Relaxed surfaces of PbPd3 (Pm-3m)

Miller indices refer to the conventional cell with roughly a = 4.1 Å. A slab's termination, or an adsorbate's site, needn't be the most stable one. Unless it was free, the lattice is the bulk crystal's, which may come from another functional.

A (111) slab (4 Pb and 12 Pd atoms), relaxed in r2SCAN:
16
Lattice="5.7576 0 0 2.8788 4.9862 0 0 0 21.4716" pbc="T T F"
Pb 5.758 3.324 7.11
Pd 1.422 0.821 7.3
Pd 4.336 0.821 7.3
Pd 2.879 3.344 7.3
Pb 2.879 1.662 9.572
Pd 5.758 1.678 9.571
Pd 4.332 4.147 9.571
Pd 7.183 4.147 9.571
Pb 0 0 11.9
Pd 4.332 2.501 11.901
Pd 7.183 2.501 11.901
Pd 5.758 4.97 11.901
Pd 1.457 0.841 14.171
Pd 4.301 0.841 14.171
Pd 2.879 3.304 14.171
Pb 5.758 3.324 14.361

A (111) slab with H added as an adsorbate (1 H, 12 Pb and 36 Pd atoms), relaxed in r2SCAN with the first 24 atoms held:
49
Lattice="8.6364 4.9862 0 0 9.9724 0 0 0 21.4716" pbc="T T F"
Pb 0 3.324 5.86
Pb 5.758 3.324 5.86
Pb 2.879 8.31 5.86
Pd 1.422 0.821 6.05
Pd 2.879 3.344 6.05
Pd 1.457 5.807 6.05
Pd 4.301 5.807 6.05
Pd 7.214 5.807 6.05
Pd 0 8.331 6.05
Pd 5.758 8.331 6.05
Pd 4.336 10.793 6.05
Pd 7.179 10.793 6.05
Pd 0 1.678 8.321
Pb 2.879 1.662 8.322
Pd 1.426 4.147 8.321
Pd 4.332 4.147 8.321
Pd 7.183 4.147 8.321
Pb 0 6.648 8.322
Pb 5.758 6.648 8.322
Pd 2.879 6.664 8.321
Pd 1.453 9.133 8.321
Pd 4.305 9.133 8.321
Pd 7.211 9.133 8.321
Pd 5.758 11.65 8.321
Pb 0 0 10.676
Pd 1.427 2.494 10.66
Pd 4.331 2.5 10.652
Pd 0 4.972 10.652
Pb 2.879 4.986 10.652
Pd 5.763 4.976 10.66
Pd 1.446 7.49 10.659
Pd 4.306 7.486 10.652
Pd 7.209 7.48 10.66
Pd 2.873 9.962 10.66
Pb 5.758 9.973 10.652
Pd 7.191 12.476 10.659
Pd 2.877 3.297 12.921
Pd 1.416 5.834 12.921
Pd 4.343 5.83 12.921
Pd 5.76 8.283 12.921
Pd 4.293 10.816 12.921
Pd 7.22 10.82 12.921
Pd 1.439 0.831 13.006
Pd 7.198 5.817 13.006
Pd 0 8.311 13.006
Pb 0 3.328 13.111
Pb 5.754 3.323 13.111
Pb 2.882 8.309 13.111
H 0 0 13.8

A (111) slab with H added as an adsorbate (1 H, 12 Pb and 36 Pd atoms), relaxed in r2SCAN with the first 24 atoms held:
49
Lattice="8.6364 4.9862 0 0 9.9724 0 0 0 21.4716" pbc="T T F"
Pb 0 3.324 5.86
Pb 5.758 3.324 5.86
Pb 2.879 8.31 5.86
Pd 1.422 0.821 6.05
Pd 2.879 3.344 6.05
Pd 1.457 5.807 6.05
Pd 4.301 5.807 6.05
Pd 7.214 5.807 6.05
Pd 0 8.331 6.05
Pd 5.758 8.331 6.05
Pd 4.336 10.793 6.05
Pd 7.179 10.793 6.05
Pd 0 1.678 8.321
Pb 2.879 1.662 8.322
Pd 1.426 4.147 8.321
Pd 4.332 4.147 8.321
Pd 7.183 4.147 8.321
Pb 0 6.648 8.322
Pb 5.758 6.648 8.322
Pd 2.879 6.664 8.321
Pd 1.453 9.133 8.321
Pd 4.305 9.133 8.321
Pd 7.211 9.133 8.321
Pd 5.758 11.65 8.321
Pb 0 0.005 10.641
Pb 2.883 4.984 10.641
Pb 5.753 9.97 10.641
Pd 1.425 2.502 10.658
Pd 4.333 2.501 10.658
Pd 0 4.972 10.675
Pd 5.758 4.969 10.658
Pd 1.452 7.486 10.675
Pd 4.303 7.487 10.658
Pd 7.211 7.488 10.658
Pd 2.878 9.955 10.658
Pd 7.185 12.473 10.675
Pd 2.871 3.307 12.924
Pd 4.329 5.833 12.924
Pd 7.178 5.819 12.924
Pd 5.766 8.293 12.924
Pd 1.458 10.805 12.924
Pd 4.308 10.819 12.924
Pd 1.465 5.803 12.989
Pd 0 8.34 12.989
Pd 7.172 10.789 12.989
Pb 0 3.292 13.148
Pb 5.73 3.34 13.148
Pb 2.906 8.326 13.148
H 0 6.648 13.521

A (111) slab with S added as an adsorbate (12 Pb, 36 Pd and 1 S atoms), relaxed in r2SCAN with the first 24 atoms held:
49
Lattice="8.6364 4.9862 0 0 9.9724 0 0 0 21.4716" pbc="T T F"
Pb 0 3.324 5.86
Pb 5.758 3.324 5.86
Pb 2.879 8.31 5.86
Pd 1.422 0.821 6.05
Pd 2.879 3.344 6.05
Pd 1.457 5.807 6.05
Pd 4.301 5.807 6.05
Pd 7.214 5.807 6.05
Pd 0 8.331 6.05
Pd 5.758 8.331 6.05
Pd 4.336 10.793 6.05
Pd 7.179 10.793 6.05
Pd 0 1.678 8.321
Pb 2.879 1.662 8.322
Pd 1.426 4.147 8.321
Pd 4.332 4.147 8.321
Pd 7.183 4.147 8.321
Pb 0 6.648 8.322
Pb 5.758 6.648 8.322
Pd 2.879 6.664 8.321
Pd 1.453 9.133 8.321
Pd 4.305 9.133 8.321
Pd 7.211 9.133 8.321
Pd 5.758 11.65 8.321
Pd 1.433 2.497 10.643
Pd 5.758 4.978 10.643
Pd 1.446 7.483 10.643
Pb 0 0 10.66
Pb 2.879 4.986 10.66
Pd 4.315 7.497 10.662
Pd 7.2 7.497 10.662
Pd 2.893 9.961 10.662
Pb 5.758 9.972 10.684
Pd 8.623 9.961 10.662
Pd 4.335 12.459 10.662
Pd 7.18 12.459 10.662
Pd 2.902 3.29 12.919
Pd 1.398 5.814 12.919
Pd 4.336 5.855 12.919
Pd 7.179 5.855 12.919
Pd 1.481 10.801 12.919
Pd 8.613 13.262 12.919
Pd 5.758 8.29 13.044
Pd 4.301 10.813 13.044
Pd 7.214 10.813 13.044
Pb 0.048 3.296 13.114
Pb 5.758 3.38 13.114
Pb 2.831 8.283 13.114
S 5.758 9.972 14.673
